Relaxed structures: Fm-3m Ca(110) on Fm-3m Ir(110)

1 cell of Ca(110) on 2 of Ir(110), with [1-10] along [001]; the film is strained by −2.4% and −2.4% in the plane and +1.3% along its normal. The learned potential PET-MAD placed the film on the substrate, for up to three pairs of terminations. DFT then relaxed up to 6 Å on each side of the interface, with the rest of the substrate held and the rest of the film rigid, and the same atoms of each slab alone.

The interface (Ca6Ir18), relaxed in r2SCAN+rVV10:
24
Lattice="0 3.8326 0 -5.4201 0 0 0 0 35.84" pbc="T T F"
Ir -5.415 3.831 7.084
Ir -2.705 3.831 7.084
Ir -4.061 1.916 8.283
Ir -1.351 1.916 8.283
Ir -5.418 3.832 9.682
Ir -2.708 3.832 9.682
Ir -4.065 1.916 11.061
Ir -1.355 1.916 11.061
Ir -2.71 0 12.382
Ir 0 0 12.382
Ir -1.355 1.917 13.746
Ir -4.065 1.916 13.758
Ir -2.706 0.002 15.083
Ir -0.004 0.002 15.083
Ir -4.065 1.913 16.48
Ir -1.355 1.921 16.489
Ir -5.393 3.83 17.777
Ir -2.737 3.83 17.777
Ca -1.351 1.877 19.474
Ca -4.06 3.56 20.474
Ca -1.341 0.971 23.055
Ca -4.05 2.851 24.937
Ca -1.341 0.93 26.886
Ca -4.05 2.845 28.832

The strained slab of Fm-3m Ca(110) alone (Ca6), relaxed in r2SCAN+rVV10:
6
Lattice="0 3.8326 0 -5.4201 0 0 0 0 23.04" pbc="T T F"
Ca -1.325 0.916 6.547
Ca -4.036 2.832 8.542
Ca -1.326 0.914 10.49
Ca -4.036 2.829 12.507
Ca -1.328 0.908 14.456
Ca -4.037 2.823 16.402
